Relaxed structures from a DFT study of Be on Ga's site at the Ga core of the 90° Shockley partial in GaAs (F-43m)

They can include metastable forms and reference structures, such as a clean host or a free molecule. Learned potentials proposed many of the starting structures, and made any amorphous part.

The defect in the dipole's cell (As288BeGa287, charge +1), relaxed in r2SCAN:
576
Lattice="19.6274 -19.6999 0.0151 21.968 19.6999 -0.0305 0 0 16.0337" pbc="T T T"
Ga 18.002 -12.708 0.007
As 10.98 -10.253 0.018
As 17.969 -10.248 0.008
Ga 20.289 -9.434 0.005
As 20.323 -6.975 0.01
As 27.2 -6.994 0.002
Ga 22.64 -6.153 0.006
Ga 29.503 -6.202 0.022
Ga 8.593 -6.12 0.007
Ga 15.701 -6.14 0.003
As 15.826 -3.681 -0.001
As 22.761 -3.693 0.006
As 29.56 -3.744 0.015
Ga 18.188 -2.866 0.006
Ga 25.081 -2.864 -0.003
As 3.518 -0.405 0.007
As 18.52 -0.421 0.005
As 35.447 2.828 -0.001
As 21.141 2.872 0.002
As 14.373 3.009 0.018
Ga 23.473 3.709 -0.003
Ga 37.759 3.713 -0.019
Ga 16.656 3.76 0.018
As 30.601 6.105 0.029
As 16.716 6.193 0.015
As 23.583 6.164 0
Ga 12.145 6.997 -0.003
Ga 19.011 6.998 0.004
Ga 25.913 6.977 0.001
Ga 32.938 6.957 -0.003
As 12.135 9.423 -0.004
As 19.027 9.443 0.005
As 25.948 9.439 -0.004
Ga 14.433 10.212 0.033
Ga 21.325 10.27 -0.006
Ga 28.273 10.26 0.006
As 21.286 12.726 -0.012
As 28.247 12.727 -0.012
Ga 16.689 13.467 -0.008
Ga 23.59 13.55 -0.018
Ga 18.85 16.801 -0.025
Ga 30.586 3.619 0.084
As 14.405 12.649 0.072
Ga 31.87 -3.016 0.216
Ga 13.889 0.629 0.307
As 32.428 -0.626 0.723
Ga 11.673 0.622 1.411
As 34.723 -0.615 1.736
As 12.253 -3.584 1.877
Ga 24.322 0.426 1.936
Ga 39.289 0.434 1.95
As 10.981 2.942 1.939
As 21.986 19.28 1.945
As 16.988 -16.814 2.001
Ga 19.293 -15.985 2.002
As 19.173 -13.532 2.005
As 26.044 -13.497 1.988
Ga 14.472 -12.743 2.013
Ga 21.478 -12.714 2.002
As 14.466 -10.26 2.009
As 21.44 -10.26 2.005
As 28.305 -10.247 1.996
Ga 30.615 -9.501 2.01
Ga 9.815 -9.39 2.025
Ga 16.801 -9.432 2.014
Ga 23.742 -9.436 2.004
As 30.605 -7.076 2.013
As 16.838 -6.962 2.022
As 23.768 -6.983 2.007
As 9.826 -6.896 2.01
Ga 19.176 -6.151 2.015
Ga 26.072 -6.176 2.003
Ga 12.18 -6.067 1.953
As 5.03 -3.668 2.015
As 19.302 -3.69 2.023
As 26.163 -3.719 2.002
Ga 35.105 -3.034 2.006
Ga 21.641 -2.858 2.007
Ga 28.467 -2.933 2.015
Ga 7.349 -2.791 2.042
Ga 14.694 -2.811 1.99
As 28.786 -0.475 1.951
As 21.964 -0.41 1.99
Ga 4.655 0.427 2.031
Ga 17.509 0.416 2.044
As 4.238 2.873 1.988
As 17.725 2.872 2.018
As 24.635 2.873 1.991
Ga 34.156 3.575 2.005
Ga 20.027 3.703 2.012
Ga 27.009 3.67 1.999
Ga 6.483 3.767 1.966
Ga 13.223 3.837 1.992
As 27.088 6.14 2
As 34.101 6.075 1.992
As 20.132 6.157 2.008
As 13.277 6.251 2.017
Ga 29.436 6.944 2.038
Ga 8.698 7.026 1.962
Ga 15.583 6.994 2.02
Ga 22.439 6.991 2.005
As 15.585 9.427 2.032
As 22.474 9.448 2.001
As 29.462 9.432 2.01
Ga 17.876 10.246 2.011
Ga 24.789 10.274 1.999
As 17.835 12.693 2.007
As 24.763 12.735 1.99
Ga 20.12 13.529 1.993
Ga 27.081 13.57 1.995
As 20.011 15.982 1.977
Ga 22.292 16.821 1.968
Ga 32.89 -6.299 2.118
As 15.219 -0.4 2.079
As 7.043 -0.331 2.137
As 31.708 2.772 2.137
As 32.853 -3.869 2.241
Ga 31.031 0.397 2.453
As 11.783 -0.376 3.691
Ga 11.183 -2.763 3.926
As 38.084 -0.427 3.894
Ga 27.64 0.405 3.906
Ga 35.697 0.417 3.87
Ga 9.851 3.821 3.95
As 20.439 -16.823 4.007
Ga 22.727 -15.991 4.01
As 15.678 -13.54 4.011
As 22.617 -13.542 4.009
Ga 18.001 -12.716 4.009
Ga 24.904 -12.715 4.007
As 10.98 -10.26 4.023
As 17.971 -10.257 4.013
As 24.863 -10.272 4.009
Ga 27.156 -9.471 4.004
Ga 13.304 -9.391 4.008
Ga 20.291 -9.44 4.011
As 20.325 -6.981 4.015
As 27.156 -7.04 4.01
As 13.324 -6.902 3.993
Ga 29.465 -6.332 4.016
Ga 22.64 -6.157 4.011
Ga 15.68 -6.111 4.026
Ga 8.67 -6.003 4.02
As 29.458 -3.918 4.004
As 36.238 -3.765 4.029
As 22.756 -3.7 4.01
As 15.778 -3.643 4.043
As 8.694 -3.492 4.018
Ga 3.783 -2.878 4.005
Ga 25.071 -2.878 4.004
Ga 18.162 -2.849 4.028
As 3.445 -0.423 3.979
As 25.339 -0.424 3.979
Ga 1.127 0.423 3.971
Ga 20.872 0.422 4.032
As 28.147 2.828 4.026
As 14.294 2.873 3.973
As 21.157 2.873 4.012
As 35.419 2.86 3.99
As 7.574 3.005 3.984
Ga 16.589 3.69 4.014
Ga 23.489 3.704 4.001
Ga 37.758 3.702 3.97
As 16.686 6.143 4.021
As 9.847 6.247 3.953
As 23.597 6.165 4.003
Ga 32.94 6.945 4.005
Ga 12.138 7.027 4.015
Ga 18.985 6.965 4.011
Ga 25.927 6.988 4.002
As 19.013 9.416 4.01
As 12.13 9.451 4.017
As 25.97 9.458 3.999
Ga 14.441 10.2 4.043
Ga 21.31 10.253 4.005
Ga 28.3 10.3 4.006
As 21.272 12.708 3.997
As 28.305 12.785 3.993
Ga 16.69 13.485 4.019
Ga 23.573 13.533 3.991
As 23.456 15.987 3.977
Ga 18.853 16.821 3.973
As 18.523 -0.406 4.09
Ga 14.077 0.4 4.074
Ga 30.569 3.611 4.132
As 30.596 6.098 4.071
As 14.423 12.627 4.081
Ga 31.667 -3.042 4.244
Ga 8.073 0.616 4.246
As 31.151 -0.638 4.772
Ga 10.296 0.607 5.33
As 28.848 -0.623 5.764
As 34.781 -0.478 5.92
Ga 39.245 0.421 5.913
As 10.942 2.925 5.915
As 21.966 19.284 5.937
As 16.96 -16.823 6.009
Ga 19.272 -15.994 6.012
As 19.16 -13.539 6.017
As 26.041 -13.5 6.022
Ga 14.509 -12.7 6.017
Ga 21.467 -12.721 6.016
As 21.43 -10.266 6.019
As 28.306 -10.252 6.007
As 14.484 -10.23 6.01
Ga 30.609 -9.478 6.036
Ga 9.815 -9.394 6.026
Ga 16.816 -9.422 6.017
Ga 23.732 -9.446 6.016
As 30.603 -7.05 6.043
As 16.851 -6.961 6.017
As 23.754 -6.996 6.019
As 9.823 -6.9 6.023
Ga 19.186 -6.151 6.02
Ga 26.058 -6.206 6.019
Ga 12.17 -6.055 6.014
As 26.125 -3.759 6.017
As 4.995 -3.702 6.002
As 19.311 -3.695 6.021
As 12.223 -3.566 6.019
Ga 28.423 -3.028 5.99
Ga 21.649 -2.864 6.018
Ga 35.08 -2.942 6.016
Ga 7.297 -2.811 5.998
As 6.741 -0.399 6.038
As 21.975 -0.416 6.033
Ga 4.462 0.417 6.017
Ga 24.298 0.437 6.006
As 4.228 2.878 6.001
As 17.699 2.866 6.022
As 24.618 2.882 6.014
Ga 13.232 3.719 5.98
Ga 20.017 3.69 6.013
Ga 26.975 3.698 6.004
Ga 34.237 3.691 6.034
Ga 6.487 3.762 6.009
As 20.124 6.148 6.015
As 13.259 6.166 5.999
As 27.077 6.159 6.014
As 34.156 6.154 6.007
Ga 8.702 7.014 5.969
Ga 15.557 6.963 6.024
Ga 22.436 6.977 6.007
Ga 29.42 6.971 6.047
As 15.575 9.403 6.043
As 22.469 9.434 6.007
As 29.456 9.449 6.019
Ga 17.869 10.222 6.014
Ga 24.783 10.256 6.002
As 17.838 12.667 6.01
As 24.749 12.715 5.994
Ga 20.115 13.529 5.999
Ga 27.063 13.544 5.989
As 20.003 15.986 5.983
Ga 22.284 16.824 5.979
Ga 32.899 -6.288 6.095
Ga 14.636 -2.786 6.068
Ga 17.331 0.423 6.089
As 31.91 2.825 6.15
As 32.867 -3.855 6.173
As 14.94 -0.337 6.221
Ga 32.553 0.443 6.456
As 10.157 -0.39 7.635
Ga 10.801 -2.774 7.919
As 25.502 -0.422 7.945
Ga 27.896 0.418 7.9
Ga 35.932 0.391 7.878
Ga 9.854 3.789 7.91
As 20.43 -16.825 8.017
Ga 22.721 -15.994 8.018
As 15.68 -13.53 8.024
As 22.621 -13.539 8.019
Ga 18.002 -12.709 8.025
Ga 24.905 -12.69 8.02
As 10.98 -10.253 8.033
As 17.968 -10.248 8.025
As 24.879 -10.245 8.022
Ga 13.311 -9.41 8.019
Ga 20.288 -9.434 8.024
Ga 27.182 -9.445 8.017
As 20.323 -6.975 8.028
As 27.201 -6.996 8.024
As 13.347 -6.932 8.002
Ga 22.64 -6.153 8.024
Ga 29.503 -6.203 8.04
Ga 8.587 -6.117 8.026
Ga 15.699 -6.138 8.026
As 36.227 -3.794 8.003
As 8.49 -3.657 8.021
As 15.82 -3.68 8.029
As 22.761 -3.693 8.024
As 29.561 -3.745 8.032
Ga 3.798 -2.876 8.014
Ga 18.182 -2.867 8.031
Ga 25.081 -2.864 8.016
As 3.413 -0.427 8.038
As 18.508 -0.421 8.05
As 38.23 -0.435 7.956
Ga 1.083 0.416 8.01
Ga 7.865 0.413 8.03
Ga 20.838 0.422 8.02
As 35.446 2.827 8.016
As 7.62 2.887 7.988
As 21.138 2.87 8.023
As 28.185 2.857 7.984
As 14.358 2.997 8.017
Ga 23.471 3.707 8.016
Ga 37.758 3.712 7.999
Ga 16.643 3.751 8.024
As 30.602 6.105 8.045
As 9.837 6.216 7.965
As 16.708 6.185 8.029
As 23.581 6.161 8.017
Ga 12.136 6.986 7.995
Ga 19.004 6.99 8.019
Ga 25.911 6.974 8.019
Ga 32.939 6.957 8.012
As 12.132 9.414 8.008
As 19.021 9.436 8.022
As 25.945 9.435 8.013
Ga 14.429 10.208 8.046
Ga 21.318 10.262 8.011
Ga 28.271 10.257 8.023
As 21.276 12.717 8.005
As 28.242 12.722 8.003
Ga 16.687 13.465 8.008
Ga 23.578 13.538 7.998
As 23.464 15.993 7.985
Ga 18.849 16.8 7.992
Ga 30.587 3.619 8.101
As 14.403 12.646 8.087
Ga 31.872 -3.016 8.233
Ga 13.892 0.615 8.299
As 32.431 -0.626 8.739
Ga 11.612 0.666 9.258
As 34.725 -0.617 9.754
As 12.215 -3.542 9.894
As 10.985 2.962 9.888
As 16.983 -16.816 10.023
Ga 19.288 -15.985 10.024
As 19.17 -13.533 10.025
As 26.047 -13.525 10.011
Ga 14.471 -12.744 10.03
Ga 21.475 -12.715 10.023
As 14.466 -10.26 10.026
As 21.439 -10.26 10.025
As 28.308 -10.274 10.017
Ga 30.613 -9.511 10.023
Ga 9.816 -9.394 10.04
Ga 16.8 -9.432 10.032
Ga 23.74 -9.435 10.025
As 30.604 -7.084 10.029
As 16.838 -6.963 10.041
As 23.768 -6.983 10.026
As 9.825 -6.902 10.022
Ga 19.176 -6.153 10.034
Ga 26.073 -6.177 10.023
Ga 12.167 -6.038 9.972
As 5.008 -3.683 10.029
As 19.302 -3.692 10.043
As 26.165 -3.72 10.019
Ga 35.105 -3.037 10.024
Ga 21.64 -2.859 10.026
Ga 28.468 -2.933 10.032
Ga 14.663 -2.817 10.014
As 28.789 -0.476 9.967
As 21.965 -0.411 10.012
Ga 4.589 0.409 10.015
Ga 24.323 0.427 9.956
Ga 39.275 0.431 9.982
As 4.242 2.867 9.999
As 17.707 2.87 10.034
As 24.635 2.873 10.009
Ga 34.156 3.574 10.022
Ga 6.508 3.733 9.992
Ga 20.017 3.698 10.03
Ga 27.009 3.67 10.016
Ga 13.227 3.845 9.989
As 27.087 6.139 10.017
As 34.101 6.075 10.008
As 20.125 6.152 10.025
As 13.272 6.254 10.022
Ga 8.702 6.992 9.977
Ga 15.58 6.993 10.033
Ga 22.434 6.985 10.022
As 15.582 9.425 10.046
As 22.469 9.442 10.018
As 29.461 9.43 10.027
Ga 17.872 10.244 10.028
Ga 24.783 10.266 10.015
As 17.831 12.69 10.024
As 24.754 12.726 10.006
Ga 20.116 13.525 10.011
Ga 27.07 13.558 10.008
As 20.004 15.978 9.996
Ga 22.284 16.817 9.99
As 21.965 19.275 9.991
Ga 32.888 -6.304 10.134
Ga 7.316 -2.797 10.058
As 15.149 -0.4 10.122
As 6.964 -0.348 10.146
Ga 17.461 0.417 10.081
Ga 29.436 6.943 10.055
As 31.709 2.772 10.153
As 32.853 -3.873 10.257
Ga 31.034 0.397 10.469
As 11.543 -0.322 11.691
As 38.076 -0.43 11.924
Ga 27.644 0.405 11.921
Ga 35.692 0.416 11.892
Ga 9.852 3.715 11.915
As 20.445 -16.824 12.025
Ga 22.737 -15.999 12.022
As 15.676 -13.542 12.028
As 22.62 -13.548 12.026
Ga 17.999 -12.718 12.027
Ga 24.908 -12.721 12.019
As 10.98 -10.263 12.039
As 17.971 -10.259 12.03
As 24.865 -10.277 12.025
Ga 27.16 -9.482 12.019
Ga 13.302 -9.389 12.02
Ga 20.29 -9.441 12.029
As 20.326 -6.984 12.031
As 27.158 -7.049 12.027
As 13.321 -6.897 12.001
Ga 29.466 -6.336 12.032
Ga 22.64 -6.156 12.028
Ga 15.679 -6.111 12.044
Ga 8.663 -6.03 12.029
As 29.458 -3.921 12.02
As 36.235 -3.77 12.047
As 22.758 -3.7 12.025
As 8.673 -3.528 12.018
Ga 3.784 -2.877 12.023
Ga 18.156 -2.851 12.043
Ga 25.073 -2.877 12.019
Ga 11.121 -2.761 11.956
As 3.457 -0.422 12.014
As 25.344 -0.424 11.994
Ga 1.135 0.423 12.004
Ga 20.862 0.422 12.048
Be 7.448 0.67 12.026
As 28.148 2.828 12.043
As 7.59 2.856 11.994
As 14.269 2.885 11.988
As 21.151 2.871 12.028
As 35.417 2.859 12.009
Ga 16.581 3.687 12.032
Ga 23.485 3.703 12.017
Ga 37.756 3.701 11.989
As 16.679 6.141 12.036
As 9.835 6.166 11.973
As 23.594 6.164 12.02
Ga 32.94 6.944 12.021
Ga 12.12 6.999 12.024
Ga 18.982 6.963 12.028
Ga 25.925 6.985 12.018
As 12.119 9.429 12.031
As 19.011 9.415 12.026
As 25.966 9.455 12.015
Ga 21.309 10.251 12.022
Ga 28.296 10.293 12.023
As 21.272 12.707 12.015
As 28.298 12.776 12.007
Ga 16.685 13.479 12.036
Ga 23.573 13.532 12.008
As 23.456 15.986 11.996
Ga 18.85 16.817 11.993
As 15.772 -3.643 12.057
As 18.506 -0.406 12.108
Ga 13.956 0.421 12.086
Ga 30.57 3.611 12.148
As 30.596 6.097 12.087
Ga 14.431 10.187 12.059
As 14.417 12.617 12.098
Ga 31.667 -3.045 12.261
As 31.151 -0.64 12.788
As 28.849 -0.624 13.78
Ga 10.879 0.647 13.785
As 34.776 -0.48 13.939
As 6.963 -0.34 13.925
Ga 39.252 0.422 13.936
As 16.964 -16.822 14.026
Ga 19.277 -15.995 14.027
As 19.161 -13.54 14.034
As 26.051 -13.516 14.026
Ga 14.508 -12.701 14.032
Ga 21.469 -12.724 14.03
As 21.431 -10.268 14.035
As 28.312 -10.269 14.02
As 14.483 -10.233 14.021
Ga 9.816 -9.4 14.043
Ga 16.815 -9.424 14.032
Ga 23.732 -9.445 14.028
As 16.853 -6.964 14.031
As 23.754 -6.996 14.034
As 9.822 -6.908 14.037
Ga 19.187 -6.153 14.034
Ga 26.058 -6.205 14.032
Ga 12.169 -6.066 14.025
As 26.125 -3.759 14.032
As 5.019 -3.681 14.017
As 19.314 -3.697 14.032
As 12.221 -3.573 14.018
Ga 28.424 -3.028 14.005
Ga 21.651 -2.865 14.031
Ga 35.078 -2.944 14.033
Ga 7.328 -2.795 13.99
As 21.981 -0.418 14.04
Ga 4.59 0.416 14.004
Ga 24.302 0.438 14.018
As 4.254 2.873 14.009
As 17.692 2.869 14.041
As 24.619 2.882 14.029
As 10.97 3.03 13.978
Ga 6.517 3.746 13.992
Ga 20.014 3.691 14.029
Ga 26.976 3.698 14.02
Ga 13.293 3.774 14.017
As 13.267 6.203 14.022
As 20.124 6.15 14.031
As 27.076 6.159 14.03
As 34.154 6.154 14.025
Ga 8.709 6.993 13.983
Ga 15.572 6.978 14.044
Ga 22.437 6.98 14.024
As 22.473 9.439 14.024
As 29.455 9.447 14.035
Ga 17.874 10.228 14.031
Ga 24.788 10.263 14.019
As 17.841 12.672 14.028
As 24.76 12.725 14.01
Ga 20.119 13.532 14.017
Ga 27.077 13.557 14.006
As 20.008 15.989 14.002
Ga 22.291 16.826 13.998
As 21.979 19.285 13.966
Ga 30.609 -9.484 14.051
As 30.602 -7.055 14.059
Ga 32.897 -6.291 14.112
Ga 14.631 -2.78 14.08
Ga 17.302 0.427 14.097
Ga 34.235 3.691 14.051
Ga 29.42 6.97 14.064
As 15.579 9.414 14.061
As 32.866 -3.858 14.19
As 14.886 -0.322 14.222
As 31.908 2.825 14.167
Ga 32.55 0.443 14.475
As 10.199 -0.439 15.829
Ga 27.896 0.418 15.916
Ga 35.93 0.393 15.893
As 20.444 -16.824 16.028
Ga 22.735 -15.997 16.026
As 15.68 -13.529 16.04
As 22.627 -13.542 16.032
Ga 24.908 -12.689 16.023
As 24.88 -10.244 16.03
Ga 13.313 -9.418 16.031
Ga 27.182 -9.442 16.023
As 13.352 -6.944 16.01
As 36.228 -3.792 16.02
As 8.502 -3.658 16.028
Ga 3.825 -2.862 16.032
Ga 10.84 -2.851 15.954
As 25.502 -0.422 15.959
As 38.227 -0.435 15.971
Ga 1.149 0.421 16.011
Ga 20.847 0.424 16.021
Ga 7.896 0.467 16.026
As 7.629 2.921 16.009
As 28.184 2.856 16.001
Ga 9.87 3.808 16.019
As 9.844 6.23 15.997
As 23.485 16.006 16.001
